Relaxed structures: amorphous In75Si19Sn6 oxide

A learned potential made each cell by melting and quenching, and DFT then relaxed it at 0 K.

A cell of the glass, with its volume free (In28O60Si7Sn2), relaxed in r2SCAN+rVV10:
97
Lattice="10.7079 0 0 0 10.7079 0 0 0 10.7079" pbc="T T T"
O 9.592 1.991 0.51
O 6.357 7.894 0.476
Sn 5.583 1.833 0.569
O 9.707 4.792 0.832
In 3.114 4.601 1.03
O 1.695 10.509 1.035
O 3.632 8.027 1.232
O 7.066 4.91 1.28
In 1.446 8.32 1.332
O 4.585 0.107 1.363
O 1.483 3.203 1.38
O 4.18 2.833 1.626
In 10.416 0.497 1.706
O 9.079 7.245 1.678
O 1.674 6.238 2.043
In 5.7 9.039 2.022
In 8.598 3.35 2.077
O 7.831 9.691 2.143
O 6.769 2.253 2.239
O 10.372 9.252 2.479
O 4.289 5.235 2.617
In 10.384 5.766 2.574
Si 8.87 8.551 2.658
In 2.995 0.072 2.844
Si 1.166 2.982 2.944
In 6.365 5.59 3.104
In 3.45 7.062 3.201
O 9.186 1.242 3.316
O 1.109 1.35 3.286
O 10.467 3.686 3.317
O 2.247 8.875 3.353
In 7.211 0.695 3.538
O 5.586 7.433 3.468
O 8.268 4.992 3.641
In 4.347 3.262 3.654
O 5.776 9.993 3.917
O 2.228 3.687 3.982
O 8.371 7.962 4.115
O 3.805 1.355 4.189
O 0.03 6.49 4.538
O 5.389 4.531 4.94
In 10.455 0.947 5.036
O 2.665 6.589 5.078
In 6.589 8.486 5.186
In 1.242 8.357 5.271
O 6.553 1.532 5.378
In 1.345 4.974 5.389
In 8.921 5.857 5.441
O 10.336 9.681 5.571
O 2.722 9.664 5.961
In 3.336 0.945 6.146
O 4.961 7.762 6.146
O 9.21 1.999 6.184
O 10.36 4.434 6.343
In 4.14 5.917 6.438
O 1.244 1.422 6.578
In 6.13 3.309 6.596
O 7.57 9.911 6.593
Si 6.604 0.526 6.693
O 7.952 4.25 6.679
O 7.797 6.932 6.813
O 4.091 2.787 6.888
O 5.09 10.689 6.926
Si 9.301 3.371 6.981
O 0.5 7.657 7.206
O 2.358 4.99 7.262
In 3.931 8.987 7.511
In 9.624 9.143 7.479
O 5.691 5.199 7.63
O 6.975 1.59 7.86
Si 6.826 6.336 8.003
Si 0.95 0.942 8.15
O 10.163 0.331 8.456
O 3.234 7.198 8.491
O 6.013 7.621 8.541
O 2.136 10.572 8.486
O 9.459 3.11 8.582
In 3.117 3.374 8.617
Sn 1.365 6.483 8.651
O 10.386 5.507 8.99
O 1.324 2.253 9.087
O 8.7 8.532 9.239
In 8.385 1.586 9.435
O 7.473 5.666 9.425
O 4.558 9.458 9.496
In 6.785 9.268 9.672
O 4.142 1.921 9.814
O 2.163 4.792 9.908
O 6.723 3.174 10.149
In 0.158 3.71 10.171
In 4.547 7.322 10.181
In 3.187 0.119 10.26
In 9.335 6.773 10.308
O 0.684 7.646 10.253
O 4.935 5.203 10.385
O 6.968 0.467 10.486
Si 6.513 4.757 10.486

A cell of the glass, with its volume free (In28O60Si7Sn2), relaxed in r2SCAN+rVV10:
97
Lattice="10.7557 0 0 0 10.7557 0 0 0 10.7557" pbc="T T T"
O 7.476 2.234 0.226
In 4.859 8.583 0.282
O 5.518 4.151 0.403
In 8.157 9.008 0.364
O 3.239 2.901 0.747
In 9.453 6.242 0.705
Si 3.954 4.334 0.817
In 1.038 9.502 0.842
O 9.022 4.247 1.065
O 10.076 8.354 1.131
O 6.32 9.746 1.14
O 10.736 0.605 1.187
In 1.503 1.977 1.356
O 4.917 1.267 1.49
In 6.917 1.093 1.863
O 2.045 8.117 1.953
O 8.492 10.562 2.041
O 7.902 7.599 2.117
O 3.704 4.989 2.29
O 4.832 7.703 2.307
O 2.54 0.445 2.419
In 1.833 6.095 2.402
Si 9.931 0.358 2.569
O 10.547 6.029 2.593
Si 4.058 0.844 2.804
O 1.287 3.606 2.772
In 9.959 3.888 2.848
In 6.512 8.797 3.188
O 9.715 1.772 3.338
In 9.659 7.985 3.268
In 3.299 8.755 3.463
O 10.605 9.981 3.499
O 4.789 10.317 3.519
O 6.495 4.676 3.619
In 4.856 6.009 3.793
O 6.986 1.627 3.949
O 3.986 2.022 3.952
O 2.831 6.751 4.194
In 2.377 3.57 4.527
O 7.958 9.483 4.636
O 9.046 4.206 4.669
O 7.961 6.607 4.687
Si 7.607 5.053 4.788
O 5.352 7.842 4.845
In 5.76 2.979 4.954
In 8.523 0.76 5.083
O 2.476 9.715 5.053
O 10.433 7.862 5.213
O 4.149 4.453 5.291
O 1.042 5.022 5.403
In 0.555 9.669 5.837
In 3.542 0.539 5.853
O 10.405 0.801 6.028
O 2.303 2.343 6.145
O 7.008 4.388 6.137
In 8.462 8.03 6.14
In 2.137 6.667 6.177
In 10.054 4.815 6.444
Si 5.275 8.261 6.432
O 5.138 9.886 6.534
O 5.022 1.858 6.651
O 7.847 0.711 7.141
O 3.981 7.508 7.065
O 6.641 7.777 7.199
O 2.06 0.066 7.429
In 3.956 3.618 7.4
O 9.103 6.354 7.434
O 1.319 8.131 7.412
O 9.483 9.39 7.529
In 0.814 1.781 7.576
O 2.462 5.33 7.877
In 5.992 0.397 8.055
O 10.642 3.67 8.101
O 5.27 4.923 8.344
Si 8.87 10.747 8.258
In 7.106 6.108 8.595
In 10.387 7.597 8.725
O 2.588 2.734 8.821
O 9.882 1.136 8.868
Sn 2.355 9.529 8.871
In 4 6.452 8.967
O 5.561 2.25 9.267
O 4.5 10.309 9.269
O 7.652 4.133 9.363
Sn 1.445 4.418 9.405
O 7.786 10.293 9.402
O 0.491 9.246 9.611
O 5.75 7.131 9.91
O 8.525 7.281 9.867
O 0.284 5.97 9.96
O 3.087 8.077 10.015
In 9.347 2.939 10.063
Si 6.484 3.284 10.148
In 3.869 1.384 10.183
O 2.233 0.172 10.483
O 3.033 5.255 10.575
O 0.544 3.164 10.697

A cell of the glass, with its volume free (In28O60Si7Sn2), relaxed in r2SCAN+rVV10:
97
Lattice="10.752 0 0 0 10.752 0 0 0 10.752" pbc="T T T"
O 3.829 0.761 0.099
In 2.706 9.621 0.249
Si 1.515 3.619 0.271
Si 7.518 6.232 0.275
O 0.668 0.021 0.517
In 6.985 1.504 0.505
O 1.308 5.136 0.837
O 1.65 7.827 0.845
O 9.002 8.598 0.877
O 4.016 5.619 1.117
O 5.497 2.804 1.155
O 6.601 10.302 1.276
O 1.936 2.583 1.459
O 9.251 4.111 1.802
O 8.562 1.502 1.857
O 7.393 6.172 1.892
In 3.836 1.843 1.955
O 3.088 10.392 2.264
In 2.064 6.364 2.432
In 8.713 10.025 2.365
In 1.111 0.786 2.486
In 5.336 6.422 2.484
Si 9.103 2.767 2.7
In 5.097 9.924 2.906
In 9.215 5.724 3.21
O 0.211 6.857 3.162
O 10.528 2.292 3.313
O 6.244 8.181 3.299
O 5.06 1.223 3.542
O 3.553 7.477 3.48
O 10.601 10.231 3.494
O 8.876 8.222 3.706
O 2.449 4.784 3.885
O 5.207 4.849 3.854
O 2.327 1.795 3.976
O 8.12 3.109 3.984
O 7.821 0.023 4.141
Si 7.459 7.859 4.319
O 7.542 6.242 4.58
In 0.113 8.37 4.626
In 6.686 1.747 4.721
In 1.07 3.381 4.715
Si 3.83 4.751 4.724
O 10.197 4.828 4.991
O 4.702 9.641 4.951
In 9.604 0.461 5.279
In 3.493 0.891 5.404
Sn 3.385 8.119 5.499
O 3.977 3.435 5.655
O 4.079 6.01 5.822
O 7.288 8.452 5.84
O 2.29 9.902 5.817
In 6.16 5.435 5.91
O 1.505 7.367 5.933
O 10.71 2.126 6.032
In 8.955 3.51 6.078
O 10.247 9.549 6.249
O 5.402 1.089 6.347
O 8.125 1.442 6.448
O 6.868 3.641 6.429
In 5.927 9.859 6.811
O 1.573 4.24 6.897
O 9.379 7.077 6.907
In 0.33 5.926 7.146
Si 7.964 7.685 7.217
O 4.536 8.347 7.192
O 2.714 1.767 7.503
O 6.839 6.526 7.565
In 1.081 9.779 7.575
In 3.481 3.885 7.67
In 6.733 2.041 7.908
O 9.75 4.169 7.941
In 0.625 2.646 8.034
O 7.58 8.92 8.203
O 0.157 0.758 8.638
O 5.835 0.126 8.787
O 4.941 2.767 8.78
In 5.247 7.336 8.844
Sn 3.913 0.908 8.916
O 4.208 5.519 8.861
O 2.686 10.055 8.876
O 0.96 6.567 9.039
O 10.624 9.183 9.318
O 7.743 2.506 9.633
O 2.721 3.665 9.914
In 9.053 4.052 9.972
Si 10.406 10.694 9.969
O 0.192 3.13 10.189
In 2.67 6.385 10.202
O 8.843 0.218 10.292
O 6.882 4.915 10.336
O 3.984 8.054 10.314
In 7.535 9.364 10.266
O 6.657 7.487 10.442
In 4.921 4.17 10.47
O 9.067 6.109 10.482
In 10.573 7.557 10.628

A cell of the glass, with its volume free (In28O62Si8Sn2), relaxed in r2SCAN+rVV10:
100
Lattice="10.8655 0 0 0 10.8655 0 0 0 10.8655" pbc="T T T"
O 2.659 2.241 0.141
Sn 6.054 10.557 0.202
O 10.31 4.003 0.318
Si 4.269 2.208 0.361
O 3.928 7.801 0.494
O 7.568 0.905 0.581
O 1.641 10.143 0.619
O 6.914 8.876 0.669
O 6.564 6.269 0.795
O 1.241 5.899 0.858
In 6.755 4.242 0.969
In 8.302 7.524 1.243
O 10.177 1.546 1.536
In 1.372 1.1 1.558
O 9.713 9.179 1.745
In 3.049 9.127 1.837
O 4.741 10.456 1.778
O 4.616 2.186 1.969
In 8.715 0.194 2.203
O 7.864 3.193 2.331
In 9.877 3.914 2.334
Si 1.572 6.125 2.425
O 1.711 2.903 2.542
O 8.825 5.871 2.512
O 1.456 7.739 2.694
O 3.145 5.76 2.757
In 3.692 3.765 2.956
O 5.661 4.677 3.066
O 1.689 10.497 3.178
O 0.552 5.231 3.344
In 5.123 6.698 3.256
O 7.322 7.701 3.532
O 4.15 8.517 3.529
O 7.209 0.361 3.609
In 5.119 0.523 3.586
In 0.029 8.882 3.595
Si 8.415 6.528 3.948
O 9.752 3.069 4.246
O 9.514 10.311 4.198
In 7.117 3.546 4.282
In 0.95 3.414 4.52
O 9.73 7.302 4.593
Si 1.759 0.07 4.759
O 5.375 2.243 4.945
O 2.988 3.642 4.88
In 7.624 9.455 4.88
O 3.28 0.597 5.038
O 0.744 1.299 4.959
O 7.929 5.431 5.038
In 9.545 1.273 5.385
O 5.033 6.779 5.405
O 5.677 10.162 5.434
O 1.252 9.532 5.472
In 4.182 8.668 5.577
O 7.85 2.553 6.027
Sn 3.591 2.406 6.253
In 10.169 6.089 6.272
O 0.565 4.35 6.367
O 7.531 8.022 6.443
In 6.42 1.017 6.5
O 8.252 10.841 6.572
O 1.514 6.622 6.743
In 6.181 6.376 7.04
O 1.913 1.969 7.231
O 3.352 9.071 7.34
O 10.381 0.722 7.42
O 3.088 4.311 7.437
O 6.02 4.298 7.45
Si 1.646 5.093 7.373
O 9.939 7.864 7.498
In 1.286 8.656 7.463
O 4.703 1.431 7.604
O 9.141 5.084 7.749
In 7.861 3.503 7.947
Si 8.354 8.129 7.877
Si 0.897 1.247 8.246
Si 8.984 0.125 8.267
O 8.083 1.48 8.646
O 8.252 9.547 8.616
O 4.727 6.576 8.674
O 7.478 7.042 8.743
In 3.769 10.617 8.689
O 1.665 10.732 8.666
In 4.582 4.498 8.941
O 0.974 5.214 8.887
O 0.372 2.302 9.379
O 1.273 8.143 9.445
O 5.431 9.578 9.4
In 9.669 5.497 9.713
O 9.872 0.024 9.755
O 8.053 3.911 10.05
In 2.536 6.778 10.23
In 5.753 7.598 10.187
O 4.645 0.926 10.321
O 3.238 4.864 10.418
In 9.263 2.048 10.499
In 1.424 3.876 10.549
O 5.285 3.35 10.625
O 9.642 7.342 10.558
In 10.795 9.199 10.652

A cell of the glass, with its volume free (In28O60Si7Sn2), relaxed in r2SCAN+rVV10:
97
Lattice="10.8362 0 0 0 10.8362 0 0 0 10.8362" pbc="T T T"
O 5.227 7.452 0.197
In 2.399 8.221 0.246
In 7.638 0.882 0.336
O 6.14 2.222 0.307
O 5.393 4.797 0.433
O 0.365 8.413 0.538
O 6.342 10.059 0.483
O 9.438 10.754 0.456
O 1.777 3.34 0.581
In 1.329 5.342 0.59
O 1.225 0.641 0.914
O 8.322 7.352 0.884
Si 2.854 0.544 1.255
In 10.717 2.751 1.387
O 3.29 9.773 1.445
O 10.503 4.863 1.683
In 4.367 6.039 1.735
O 2.43 6.714 1.708
O 8.52 2.43 1.819
In 6.402 3.557 1.905
In 6.441 8.571 1.857
In 0.001 10.082 1.901
In 9.04 6.119 2.451
O 3.211 1.327 2.619
O 7.028 5.459 2.583
O 4.561 4.292 2.982
O 4.914 7.619 3.015
O 10.776 1.764 3.266
O 9.918 9.117 3.397
O 5.602 10.326 3.502
O 6.519 2.285 3.581
O 7.536 7.912 3.576
In 3.616 9.332 3.57
O 1.544 10.034 3.553
Sn 8.841 2.284 3.791
O 7.993 0.364 4.045
O 9.18 4.284 3.951
Si 6.364 0.768 4.139
In 1.89 1.278 4.157
O 10.323 6.525 4.174
In 6.376 6.417 4.397
Si 4.372 4.176 4.588
In 0.593 8.377 4.627
O 2.558 7.785 4.749
In 8.435 9.263 4.809
O 3.359 5.392 4.969
O 3.755 2.774 5.12
Si 9.685 5.337 5.1
O 5.769 4.603 5.39
O 3.53 10.367 5.468
O 6.011 0.953 5.743
Si 3.48 6.839 5.68
O 8.894 2.404 5.771
O 8.248 5.876 5.771
O 4.996 7.51 5.763
O 1.25 1.589 6.067
O 10.811 4.721 6.109
O 9.737 8.309 6.151
In 5.236 9.723 6.491
O 7.406 9.808 6.549
O 1.067 9.295 6.712
In 4.653 2.236 6.894
Sn 10.62 2.794 6.918
In 2.292 0.002 7.181
In 7.778 1.192 7.184
In 7.237 4.784 7.187
O 2.983 6.641 7.216
Si 10.645 8.611 7.456
O 6.525 2.866 7.725
O 9.786 1.174 7.784
O 4.309 0.389 7.889
O 9.1 3.941 8.048
In 1.343 5.559 8.09
O 1.141 3.528 8.228
O 0.234 7.279 8.256
O 5.583 8.763 8.364
In 7.646 9.132 8.546
O 3.913 3.249 8.57
O 5.853 5.561 8.605
O 9.858 9.406 8.671
O 1.526 0.69 8.947
In 4.293 7.1 8.894
O 8.13 7.208 8.998
O 7.279 0.301 9.063
O 3.225 8.951 9.391
In 10.457 0.484 9.597
In 5.67 3.537 9.626
In 2.369 2.441 9.657
Si 9.388 4.086 9.657
O 2.494 6.154 9.827
In 4.812 10.314 9.824
O 10.479 5.328 9.879
In 9.863 7.452 10.128
O 9.962 2.649 10.231
O 7.948 4.422 10.334
In 6.905 6.253 10.47
O 3.664 1.036 10.766
